Relaxed structures: amorphous Fe68B21Si11

A learned potential made each cell by melting and quenching, and DFT then relaxed it at 0 K.

A cell of the glass, with its volume free (B20Fe66Si11), relaxed in r2SCAN:
97
Lattice="10.0513 0 0 0 10.0513 0 0 0 10.0513" pbc="T T T"
Fe 2.655 1.69 0.008
Fe 9.441 6.944 0.239
Fe 4.917 9.328 0.18
Fe 9.767 1.031 0.342
Si 2.419 4.694 0.553
Fe 6.962 6.219 0.566
Fe 7.298 0.209 0.758
B 6.251 2.371 0.935
Fe 4.551 3.631 1.03
Fe 2.549 9.452 0.957
Fe 1.724 6.955 1.138
Fe 8.248 2.708 1.163
B 6.259 8.135 1.178
B 5.242 5.52 1.292
Fe 0.607 3.165 1.358
B 0.176 5.408 1.395
Fe 4.276 7.447 1.555
Fe 0.211 9.075 1.695
Fe 4.542 1.276 1.794
B 8.448 5.837 1.836
Fe 8.122 8.08 1.878
Fe 6.718 4.272 2.187
Si 2.773 2.998 2.262
Fe 1.648 0.9 2.474
Fe 6.733 1.506 2.811
Fe 1.673 5.102 2.843
Fe 6.318 6.622 2.927
Fe 9.263 4.385 3.022
Fe 4.099 5.495 2.987
Fe 6.046 9.149 2.987
B 8.126 9.845 2.974
Fe 9.362 1.499 3.078
Fe 3.734 9.539 3.071
Fe 9.819 6.852 3.159
Fe 2.055 8.016 3.235
B 7.951 2.963 3.345
B 3.348 1.516 3.556
Fe 4.721 3.146 3.618
B 4.261 7.576 3.661
Fe 1.15 2.726 4.099
Fe 10.03 9.457 4.065
Fe 7.791 8.061 4.472
Fe 4.982 0.87 4.608
Si 2.901 4.223 4.769
Si 5.768 4.864 4.872
Fe 2.969 6.533 4.929
Fe 7.622 0.448 4.95
Fe 2.308 0.564 5.009
Si 6.575 2.543 4.987
Fe 0.693 5.323 5.037
Si 8.47 5.764 4.953
B 5.968 9.189 5.089
Fe 8.797 3.324 5.214
Fe 5.578 7.127 5.258
Si 0.983 7.652 5.303
Fe 3.861 8.844 5.681
Fe 9.922 1.297 5.904
Fe 4.485 3.059 6.086
Si 9.056 9.069 6.143
B 3.888 0.92 6.342
Si 0.781 3.585 6.406
B 7.962 1.813 6.636
B 4.014 6.736 6.586
Fe 1.176 9.477 6.806
B 0.895 6.193 6.885
Fe 7.352 6.604 6.917
Fe 6.854 8.918 6.878
Fe 6.005 1.15 7.018
Fe 2.284 2.088 7.045
Fe 7.17 3.82 6.981
Fe 2.699 5.009 6.994
Fe 5.192 5.194 7.217
Fe 9.251 5.099 7.328
Fe 2.355 7.534 7.332
B 4.128 1.852 7.796
Fe 9.324 2.67 7.91
Fe 9.426 7.652 7.945
B 5.476 3.021 7.971
Fe 5.041 7.847 7.975
Fe 8.593 0.108 8.234
Fe 3.279 9.959 8.215
Si 0.905 1.019 8.447
B 6.264 6.266 8.647
Fe 3.633 3.662 8.731
B 6.326 9.995 8.703
B 8.048 6.101 8.818
Fe 7.328 2.069 8.945
Fe 1.16 3.564 8.941
Fe 1.22 6.037 8.952
Fe 7.209 8.167 9.287
Fe 0.944 8.849 9.324
Fe 5.114 1.542 9.485
Fe 6.19 4.197 9.519
Fe 4.341 5.882 9.519
Si 3.131 7.854 9.462
Fe 9.008 4.492 9.865
B 8.993 9.007 10.024

A cell of the glass, with its volume free (B22Fe70Si11), relaxed in r2SCAN:
103
Lattice="10.2036 0 0 0 10.2036 0 0 0 10.2036" pbc="T T T"
Fe 5.44 1.628 0.209
B 7.193 7.749 0.174
Fe 7.346 3.449 0.317
Fe 9.831 2.894 0.41
Fe 8.567 6.148 0.452
Fe 2.461 7.299 0.538
Fe 5.023 7.922 0.529
Fe 7.84 0.987 0.611
Fe 0.669 5.251 0.749
B 3.579 2.68 0.762
Fe 1.654 1.764 0.876
Fe 1.215 9.46 0.919
Si 3.498 0.377 1.084
B 5.19 5.215 1.321
Si 0.122 7.462 1.305
Fe 3.077 4.71 1.366
B 9.101 4.387 1.584
Fe 8.387 8.878 1.568
Fe 5.769 9.854 1.702
Si 9.903 0.792 1.919
B 6.581 1.943 1.994
Fe 5.066 3.294 2.022
Fe 7.175 4.718 2.235
Fe 6.655 7.117 2.255
Fe 4.128 6.803 2.389
Fe 8.565 2.615 2.633
Fe 0.736 3.7 2.715
Fe 1.683 6.395 2.748
Fe 3.053 8.971 2.681
Si 2.996 2.739 2.953
Fe 9.335 5.996 2.961
Fe 0.196 8.914 3.138
Fe 7.64 0.469 3.17
Fe 1.881 0.735 3.273
Fe 4.802 1.104 3.256
Fe 5.216 5.069 3.628
B 7.351 5.784 3.934
Si 8.038 8.399 3.936
Si 5.164 8.99 3.858
Fe 6.487 2.714 4.008
Fe 2.881 4.849 4.094
Fe 9.966 0.899 4.322
B 9.97 2.863 4.312
B 1.801 9.094 4.535
Fe 8.382 4.111 4.557
Fe 3.319 7.466 4.582
Fe 6.145 7.158 4.662
Si 0.888 7.065 4.778
B 8.242 1.837 4.904
Fe 0.444 4.797 4.963
B 8.273 10.175 5.094
Fe 3.586 0.009 5.331
Fe 4.365 2.609 5.261
Fe 1.802 2.733 5.278
Fe 6.254 0.527 5.52
Fe 8.564 6.678 5.531
B 4.6 6.125 5.597
Fe 9.915 8.852 5.57
Fe 6.317 4.736 5.729
B 4.264 4.512 6.017
Si 1.246 0.478 6.068
Fe 9.772 2.713 6.312
Fe 2.574 5.689 6.318
Fe 4.685 8.14 6.451
Fe 2.041 8.241 6.53
Fe 7.126 2.596 6.557
Fe 7.45 8.793 6.571
B 2.978 1.645 6.72
Si 8.663 4.666 6.796
Si 6.517 6.638 6.884
Fe 9.023 0.538 6.968
B 1.17 4.192 7.041
Fe 0.343 6.295 7.018
B 5.295 3.616 7.3
B 5.499 9.814 7.293
B 9.381 8.124 7.383
Fe 4.916 1.553 7.505
Fe 3.139 3.522 7.458
Fe 2.983 10.056 7.726
Fe 4.672 5.647 7.825
Fe 1.105 2.029 8.038
Fe 0.615 9.467 8.034
Fe 6.943 4.558 8.313
Fe 8.308 6.642 8.326
Fe 7.042 0.537 8.409
Fe 8.573 2.562 8.522
Fe 6.207 8.162 8.549
Fe 3.583 7.654 8.608
B 6.346 2.618 8.659
Fe 9.928 4.657 8.776
Fe 2.336 5.634 8.792
Fe 3.273 1.737 9.174
Fe 0.472 7.309 9.169
Fe 8.645 8.895 9.222
B 2.124 8.84 9.317
Fe 4.736 9.82 9.285
B 1.774 0.373 9.435
Fe 9.861 0.713 9.618
Fe 4.695 3.908 9.562
Si 1.871 3.601 9.682
Fe 6.231 5.983 9.962
B 6.772 9.474 10.134
B 4.112 6.019 10.16

A cell of the glass, with its volume free (B20Fe66Si11), relaxed in r2SCAN:
97
Lattice="10.0452 0 0 0 10.0452 0 0 0 10.0452" pbc="T T T"
Fe 3.436 7.986 0.038
Fe 9.889 2.792 0.248
Si 10.039 0.282 0.32
Fe 6.173 6.781 0.423
Fe 0.88 7.778 0.447
Fe 4.2 5.087 0.477
Fe 5.926 2.671 0.607
Si 4.671 0.396 0.657
Fe 1.996 3.858 0.834
Fe 8.2 4.384 0.917
Fe 2.228 9.982 0.927
Fe 8.542 8.423 1.298
Fe 8.173 1.565 1.566
Si 6.1 4.843 1.687
Si 9.636 6.132 1.662
Fe 6.193 8.936 1.705
Fe 2.25 6.11 1.802
B 2.39 8.196 2.041
Fe 0.817 1.722 2.142
Si 4.584 7.065 2.064
Si 3.095 1.63 2.307
Fe 5.748 1.424 2.639
Fe 4.2 3.617 2.561
Si 9.672 3.714 2.62
Si 9.784 9.869 2.649
Fe 7.376 6.727 2.7
Fe 4.01 9.448 2.679
Fe 7.102 3.41 3.16
Fe 9.795 7.72 3.531
Fe 1.966 3.478 3.552
Fe 0.831 5.559 3.618
Fe 7.651 9.536 3.6
Fe 1.891 9.623 3.71
Fe 8.819 1.716 3.834
Fe 5.166 5.376 3.795
Fe 3.045 7.267 3.797
B 2.997 5.235 3.875
Fe 5.692 7.812 4.046
B 5.528 9.944 3.978
B 5.288 2.956 4.224
Fe 8.252 5.412 4.527
Fe 3.798 1.431 4.675
Si 1.079 1.671 4.674
B 8.056 3.206 5.015
Fe 6.721 1.466 5.077
Fe 9.74 9.808 5.092
B 6.348 6.257 5.248
B 9.997 6.583 5.24
Fe 3.995 9.016 5.2
Fe 3.716 3.858 5.325
Fe 10.043 3.964 5.313
Fe 7.952 7.689 5.334
B 6.381 9.375 5.351
Fe 6.352 4.131 5.517
Fe 1.763 7.867 5.61
Fe 1.865 5.418 5.767
Fe 4.168 6.306 5.928
B 5.177 2.481 5.991
Fe 9.192 1.91 6.325
Fe 2.036 0.268 6.426
B 8.219 4.122 6.449
Fe 1.793 2.897 6.553
Fe 5.887 7.912 6.692
Fe 9.847 8.217 6.739
Fe 5.115 0.401 6.809
Fe 7.751 9.869 6.892
Fe 9.422 5.87 7.01
Fe 6.978 5.695 7.176
B 9.969 0.152 7.301
Si 4.979 4.346 7.385
Si 3.539 8.372 7.423
Fe 3.851 2.304 7.528
B 0.887 4.643 7.494
B 7.984 7.585 7.481
Fe 6.635 2.463 7.733
Fe 1.939 6.706 7.939
Fe 8.99 3.84 8.298
Fe 2.84 4.45 8.272
Fe 4.563 6.424 8.485
B 0.056 7.264 8.542
B 6.609 7.281 8.537
Fe 1.38 9.03 8.467
Fe 8.809 1.34 8.616
Fe 1.242 1.489 8.585
Fe 3.371 0.253 8.761
B 1.065 3.511 8.826
B 5.2 1.288 8.861
Fe 5.424 8.985 8.888
Fe 8.93 8.952 8.896
Fe 6.49 4.58 9.263
Fe 8.406 6.55 9.478
Fe 0.557 5.415 9.553
B 7.754 2.749 9.696
Fe 6.977 0.522 9.834
B 2.544 6 9.753
B 7.176 8.45 9.827
Fe 3.593 2.445 9.964

A cell of the glass, with its volume free (B22Fe70Si11), relaxed in r2SCAN:
103
Lattice="10.2317 0 0 0 10.2317 0 0 0 10.2317" pbc="T T T"
Fe 4.716 7.66 0.135
Fe 9.845 8.356 0.096
Fe 6.323 9.481 0.09
Fe 6.093 5.484 0.217
Fe 1.456 6.868 0.17
Fe 2.205 9.213 0.246
Fe 2.854 1.38 0.345
B 8.354 9.704 0.284
Fe 3.449 5.601 0.396
Fe 9.225 2.97 0.716
Fe 7.448 7.498 0.696
B 4.303 9.734 0.752
Fe 10.026 0.516 0.985
Fe 6.577 3.045 1.037
B 3.103 3.532 1.116
B 4.519 2.554 1.174
Si 0.46 4.996 1.265
Fe 7.616 0.993 1.568
Fe 1.144 2.71 1.749
Fe 8.051 4.953 1.659
B 5.038 6.498 1.822
Fe 5.225 0.891 2.018
Fe 4.789 4.376 2.132
B 1.522 0.663 2.22
Si 9.263 6.969 2.184
Fe 3.084 7.292 2.267
Fe 0.743 8.85 2.266
Fe 8.365 9.138 2.377
B 8.156 2.92 2.51
Fe 5.557 8.695 2.53
Fe 3.133 9.704 2.497
Fe 3.128 2.061 2.845
Fe 2.413 4.693 2.852
Fe 6.855 6.641 3.02
Fe 9.926 1.372 3.117
B 6.644 2.251 3.083
Fe 9.757 4.036 3.142
Fe 0.965 6.444 3.345
Fe 6.669 4.194 3.596
Fe 6.914 0.434 3.841
Fe 4.623 6.122 3.89
B 1.938 8.256 3.907
Si 4.432 0.522 4.196
Si 4.152 3.732 4.332
Fe 1.292 2.883 4.398
B 2.779 6.801 4.401
Fe 1.486 0.088 4.486
B 0.609 4.911 4.549
Fe 8.729 5.888 4.477
Fe 10.033 8.148 4.464
Fe 8.388 2.368 4.582
B 5.719 7.698 4.618
Fe 7.621 8.425 4.644
Si 9.082 0.029 4.727
Fe 3.893 8.533 4.715
B 5.857 9.438 5.015
Fe 5.921 2.25 5.261
Fe 2.416 5.041 5.491
Fe 3.046 1.835 5.587
Si 7.411 4.195 5.74
Fe 6.504 6.244 5.803
B 2.991 9.963 5.818
Fe 9.898 3.905 5.995
Fe 0.277 6.299 6.045
Fe 0.106 1.463 6.21
Fe 1.883 8.12 6.165
Fe 4.15 6.601 6.447
Fe 7.359 0.347 6.486
Si 8.371 7.491 6.64
Fe 4.786 0.375 6.664
Fe 4.357 3.595 6.651
Fe 5.934 8.445 6.815
Fe 10.028 9.284 6.771
B 3.751 8.788 6.936
Fe 1.724 3.138 7.093
Fe 8.023 2.616 7.182
B 2 6.318 7.153
Fe 8.509 5.293 7.514
Fe 2.189 0.066 7.624
B 8.992 0.816 7.67
Si 5.941 2.249 7.84
Fe 6.001 4.82 7.756
Si 0.603 5.029 8.146
Si 3.502 1.989 8.222
Fe 3.083 4.964 8.158
Fe 10.173 7.27 8.164
B 6.203 10.168 8.31
Fe 9.844 2.875 8.517
Fe 6.787 6.971 8.533
Fe 3.019 7.561 8.476
Fe 8.097 9.156 8.498
B 1.476 1.816 8.643
B 1.185 8.732 8.684
Fe 0.148 0.272 8.947
B 4.689 6.059 8.9
Fe 4.197 9.694 8.875
Fe 7.78 1.304 9.339
Si 7.661 3.868 9.311
Fe 4.638 3.677 9.579
Fe 1.725 3.744 9.806
Fe 5.322 1.322 9.902
Fe 9.115 5.854 9.874
B 0.661 1.969 10.119
